Relaxed point defects in Sb2Li6MgCd3O12 (P2)

Each is one defect in a periodic cell, named by the atoms that it adds and removes. Nearby atoms may have rearranged, and its site needn't be the most stable one. Unless it was free, the lattice is the bulk crystal's, which may come from another functional.

One interstitial H atom (Cd12HLi24Mg4O48Sb8, charge +1), loosely relaxed in r2SCAN:
97
Lattice="-10.946 0 0.0501 -3.3124 9.1718 -5.0159 -3.3124 -9.1718 -5.0159" pbc="T T T"
Sb -6.645 0.047 -10.003
O -13.799 0.113 -8.905
O -8.345 0.07 -8.92
O -16.773 -1.363 -8.804
O -11.293 -1.339 -8.812
O -11.486 1.42 -8.709
O -6.031 1.407 -8.701
Cd -10.447 -2.98 -7.513
Cd -4.963 -2.986 -7.515
Cd -13.189 -1.588 -7.467
Cd -7.717 -1.61 -7.498
Li -4.972 0.03 -7.528
Li -10.477 0.053 -7.532
Mg -13.197 1.582 -7.475
Mg -7.728 1.554 -7.485
Cd -10.437 2.935 -7.485
Cd -4.995 2.974 -7.527
Li -13.063 4.475 -7.519
Li -7.805 4.527 -7.422
O -9.47 1.307 -6.294
O -14.931 1.416 -6.259
O -12.345 -6.126 -6.19
O -6.849 -6.077 -6.205
O -12.34 -3.313 -6.236
O -6.843 -3.272 -6.195
O -4.135 -1.357 -6.158
O -12.339 3.092 -6.183
O -6.888 3.093 -6.192
O -12.344 5.876 -6.227
O -6.888 5.923 -6.184
O -7.135 0.056 -6.058
O -4.383 4.591 -6.053
O -9.836 -4.63 -6.013
O -4.343 -4.621 -6.016
O -12.597 0.129 -6.041
O -9.83 4.546 -6.006
O -9.636 -1.526 -5.946
Li -8.531 -3.269 -5.153
Sb -11.557 -4.711 -5.053
Sb -8.79 -9.117 -4.982
Li -11.507 -7.722 -5.003
Li -6.035 -7.704 -5.016
Li -8.766 -6.085 -5.005
Li -3.36 -6.098 -4.987
Sb -6.033 -4.679 -4.989
Li -3.321 -3.159 -5.025
Li -6.048 -1.384 -4.997
Sb -3.353 0.072 -5.006
Li -11.523 1.514 -4.98
Li -6.055 1.482 -5.025
Li -8.806 3.098 -4.955
Li -3.34 3.115 -5.017
Sb -11.543 4.519 -4.988
Sb -6.071 4.523 -5.004
Li -8.806 6.022 -4.991
Li -3.337 6.016 -5.019
Li -6.073 7.784 -4.979
Li -11.695 -1.116 -4.89
Sb -8.808 0.017 -4.945
Li -11.504 7.825 -4.933
H -10.312 -2.539 -4.68
O -7.745 -4.629 -3.976
O -13.242 4.565 -3.952
O -7.768 4.554 -3.965
O -13.17 -4.556 -3.948
O -10.684 -3.109 -3.944
O -10.505 0.1 -3.859
O -5.04 0.101 -3.914
O -5.237 -6.088 -3.78
O -10.717 -5.989 -3.756
O -5.257 -3.267 -3.791
O -13.442 -1.336 -3.807
O -7.962 -1.341 -3.763
O -10.726 3.105 -3.785
O -5.233 3.109 -3.82
O -10.75 5.936 -3.807
O -5.266 5.922 -3.803
O -8.185 1.411 -3.695
O -2.71 1.414 -3.707
Li -9.839 4.537 -2.557
Li -4.309 4.518 -2.582
Cd -7.125 -2.988 -2.475
Cd -1.704 -2.95 -2.488
Cd -4.413 -1.59 -2.491
Li -7.057 0.029 -2.524
Mg -4.393 1.584 -2.476
Cd -7.114 2.937 -2.507
Cd -12.597 2.958 -2.461
Cd -9.828 -1.548 -2.374
Li -1.711 0.046 -2.449
Mg -9.885 1.573 -2.446
O -6.108 1.412 -1.261
O -11.618 1.401 -1.209
O -6.289 -1.359 -1.11
O -0.811 -1.372 -1.149
O -3.78 0.09 -1.054
O -9.268 0.12 -0.983

One interstitial H atom (Cd12HLi24Mg4O48Sb8, charge -1), loosely relaxed in r2SCAN:
97
Lattice="-10.946 0 0.0501 -3.3124 9.1718 -5.0159 -3.3124 -9.1718 -5.0159" pbc="T T T"
O -8.276 0.055 -8.994
O -16.717 -1.387 -8.887
O -13.816 0.105 -8.906
O -11.288 -1.326 -8.823
O -5.907 1.337 -8.775
O -11.497 1.456 -8.735
Li -15.741 0.014 -7.626
Cd -10.4 3.055 -7.635
Cd -10.436 -2.983 -7.505
Cd -4.986 -2.982 -7.525
Cd -13.173 -1.613 -7.504
Cd -7.689 -1.558 -7.544
Mg -7.697 1.526 -7.513
Mg -13.172 1.624 -7.513
Cd -5.028 2.937 -7.523
Li -13.267 -4.64 -7.411
Li -10.602 0.059 -7.385
Li -13.438 4.481 -7.112
O -6.893 -6.16 -6.34
O -6.872 -3.165 -6.261
O -14.845 1.428 -6.293
O -9.489 1.416 -6.284
O -12.356 -6.072 -6.203
O -12.318 -3.25 -6.173
O -15.047 -1.335 -6.169
O -12.315 3.096 -6.171
O -6.838 3.096 -6.172
O -6.828 5.922 -6.173
O -9.613 -1.367 -6.132
O -12.521 0.11 -6.113
O -7.124 0.132 -6.072
O -4.312 4.556 -6.053
O -12.323 5.961 -6.094
O -9.866 -4.613 -6.006
O -4.33 -4.605 -6.044
O -9.827 4.558 -6.023
Li -8.595 -3.02 -5.194
Sb -8.814 -9.114 -4.985
Li -5.991 -7.707 -5.048
Li -3.357 -6.099 -4.971
Li -8.768 -6.029 -5.044
Sb -11.567 -4.674 -4.98
Sb -6.015 -4.673 -4.964
Li -3.349 -3.132 -4.986
Li -11.548 -1.388 -4.992
Li -6.009 -1.352 -5.017
Sb -14.223 0.06 -5.01
Sb -8.812 0.07 -4.997
Li -11.482 1.516 -5.043
Li -6.062 1.474 -4.995
Li -8.78 3.119 -5.011
Li -3.315 3.06 -4.974
Sb -11.511 4.516 -4.975
Sb -6.022 4.523 -5.005
Li -14.214 6.05 -4.959
Li -8.768 5.998 -5.018
Li -11.52 7.712 -5.018
Li -6.075 7.818 -4.989
Li -11.593 -7.692 -4.937
O -13.264 -4.618 -3.952
O -4.966 0.13 -3.981
O -13.224 4.547 -3.953
O -7.73 4.564 -3.982
O -13.378 -1.334 -3.869
O -10.507 0.101 -3.895
O -10.813 -6.112 -3.785
O -7.98 -1.327 -3.841
O -2.637 1.403 -3.77
O -10.71 3.1 -3.772
O -5.228 3.096 -3.825
O -10.716 5.892 -3.752
O -5.239 5.91 -3.809
O -5.035 -6.217 -3.706
O -8.445 -4.407 -3.697
H -9.363 -4.063 -3.667
O -10.821 -3.287 -3.728
O -5.11 -3.117 -3.747
O -8.18 1.43 -3.705
Li -12.417 0.034 -2.632
Li -4.326 -4.65 -2.543
Cd -7.074 -2.997 -2.543
Cd -1.727 -2.964 -2.511
Cd -9.836 -1.637 -2.502
Cd -4.37 -1.526 -2.485
Mg -9.865 1.6 -2.482
Mg -4.386 1.566 -2.522
Cd -1.664 2.948 -2.507
Cd -7.125 2.962 -2.488
Li -4.303 4.517 -2.546
Li -7.273 0.028 -2.373
O -11.558 1.393 -1.265
O -6.131 1.377 -1.301
O -11.714 -1.372 -1.167
O -6.32 -1.376 -1.093
O -9.213 0.094 -1.094
O -3.803 0.084 -1.042
Sb -10.91 0.023 0.002

One interstitial H atom (Cd12HLi24Mg4O48Sb8, atomic moments summing to 0.8 μB), loosely relaxed in r2SCAN:
97
Lattice="-10.946 0 0.0501 -3.3124 9.1718 -5.0159 -3.3124 -9.1718 -5.0159" pbc="T T T"
O -8.304 0.091 -8.988
O -16.742 -1.353 -8.86
O -13.815 0.091 -8.916
O -11.29 -1.339 -8.835
O -5.975 1.397 -8.776
O -11.493 1.432 -8.73
Li -15.808 0.032 -7.579
Cd -10.439 -2.987 -7.513
Cd -4.98 -2.958 -7.537
Cd -13.172 -1.605 -7.497
Cd -7.698 -1.554 -7.549
Mg -13.189 1.603 -7.507
Mg -7.716 1.559 -7.524
Cd -5.011 2.945 -7.533
Cd -10.457 3 -7.546
Li -7.712 4.537 -7.493
Li -13.244 -4.634 -7.422
Li -10.545 0.042 -7.437
Li -13.49 4.519 -7.111
O -6.88 -6.109 -6.253
O -14.881 1.413 -6.282
O -9.467 1.408 -6.291
O -12.342 -6.054 -6.197
O -6.867 -3.207 -6.227
O -4.103 -1.355 -6.197
O -12.35 3.107 -6.156
O -6.852 3.106 -6.201
O -6.829 5.92 -6.199
O -4.288 -4.596 -6.065
O -12.277 -3.215 -6.129
O -9.596 -1.37 -6.146
O -12.545 0.113 -6.09
O -7.113 0.124 -6.082
O -4.317 4.56 -6.051
O -12.33 5.955 -6.109
O -9.825 -4.612 -6.01
O -9.835 4.561 -6.016
Li -8.634 -2.987 -5.197
Li -8.779 -6.126 -5.056
Sb -8.806 -9.119 -4.994
Li -11.546 -7.695 -4.974
Li -6.052 -7.706 -5.02
Li -14.212 -6.086 -4.99
Sb -11.513 -4.672 -4.971
Sb -5.971 -4.651 -5.022
Li -14.197 -3.121 -4.984
Li -11.546 -1.348 -5.035
Li -6.05 -1.318 -5.005
Sb -14.246 0.055 -4.992
Sb -8.801 0.065 -5
Li -11.501 1.503 -5.021
Li -6.052 1.479 -5.016
Li -8.791 3.121 -4.992
Li -3.332 3.073 -4.974
Sb -11.521 4.523 -4.967
Sb -6.031 4.522 -5.01
Li -8.787 6.006 -4.997
Li -11.532 7.76 -4.997
Li -6.071 7.826 -5.008
Li -14.242 6.056 -4.948
O -13.219 -4.601 -3.956
O -4.992 0.105 -3.962
O -7.736 4.567 -3.989
O -7.978 -1.344 -3.853
O -10.504 0.096 -3.91
O -13.227 4.562 -3.934
O -10.772 -6.13 -3.79
O -8.183 -4.519 -3.803
H -9.128 -4.261 -3.757
O -13.414 -1.354 -3.849
O -10.713 3.099 -3.778
O -5.226 3.099 -3.823
O -10.712 5.902 -3.755
O -5.239 5.915 -3.813
O -5.195 -6.13 -3.742
O -10.687 -3.375 -3.675
O -5.232 -3.205 -3.746
O -8.175 1.421 -3.702
O -2.672 1.4 -3.739
Li -12.477 0.03 -2.582
Cd -7.126 -2.966 -2.481
Cd -1.687 -2.964 -2.521
Cd -9.855 -1.616 -2.501
Cd -4.385 -1.562 -2.498
Mg -9.865 1.596 -2.488
Mg -4.398 1.554 -2.51
Cd -1.666 2.947 -2.517
Cd -7.126 2.968 -2.499
Li -4.352 4.531 -2.54
Li -7.234 0.038 -2.41
O -11.558 1.413 -1.273
O -6.128 1.404 -1.282
O -11.736 -1.358 -1.153
O -6.304 -1.363 -1.114
O -9.232 0.101 -1.079
O -3.803 0.093 -1.056
Sb -10.934 0.048 0.01
